Be4IrGa (F-43m)

This crystal was built from Be4IrAl (F-43m; itself a constructed crystal) by replacing Al by Ga.

How was it computed?
The geometry is from r2SCAN (VASP, 450 eV cutoff) under symmetry constraints. Single-point runs followed with the hybrid HSE06 (VASP) and RPA@r2SCAN (VASP). Values from PBEsol (Quantum ESPRESSO) follow a separate relaxation.

Computing times, on virtual CPUs of a shared Intel Xeon server
Method | k-points | One run
r2SCAN (VASP) | 8×8×8 | not given
PBEsol (Quantum ESPRESSO) | 8×8×8 | 58 s on 1 CPU
MS-B86bl (VASP) | 8×8×8 | not given
MS2 (GPAW) | 8×8×8 | not given
HSE06 (VASP) | 4×4×4 | not given
RPA@r2SCAN (VASP) | n/a | not given
One run is the wall time to compute the 6-atom cell from scratch, at fixed geometry with those k-points, plus any analysis of its bands, orbitals and charges, which differs between methods. The RPA's time for a cell covers about twenty starts of its program, on the primitive cell and several k-meshes, which count as one run.

Spin-orbit coupling is left out of the properties listed below, though the crystal holds Ir. The RPA's numerical error is about 5 meV per atom in a crystal with a clear gap and 15 in one without, or at times three times that, so it doesn't resolve smaller differences.

Where are the atoms?
Cubic, F-43m (No. 216), with a = 6.118 Å
Be 16e (0.125, 0.125, 0.625)
Ga 4c (1/4, 1/4, 1/4)
Ir 4a (0, 0, 0)

What does the calculation predict?
Property | Method and value
Band gap (eV) | r2SCAN gives 0.40, HSE06 gives 0.72, PBEsol gives 0.27
Formation energy (eV/atom) | r2SCAN gives −0.453, PBEsol gives −0.423, RPA@r2SCAN gives −0.443
Volume per atom (Å³) | r2SCAN gives 9.54, PBEsol gives 9.46
Bulk modulus (GPa) | PBEsol gives 190
Harmonic-mean hole mass (m_e) | r2SCAN gives 0.21
Shear modulus (GPa) | PBEsol gives 138

In r2SCAN the gap is indirect; the valence edge is mainly Be p and Ir p. The machine-learned potential SevenNet-0+D3(BJ) disagrees on the shear modulus, giving 75 GPa. MS-B86bl typically makes a semiconductor's gap 0.8 eV too narrow. MS-B86bl in the program VASP disagrees on the band gap, giving 0.02 eV.

What is known of its stability?
At 0 K, r2SCAN finds no imaginary vibration at the zone centre.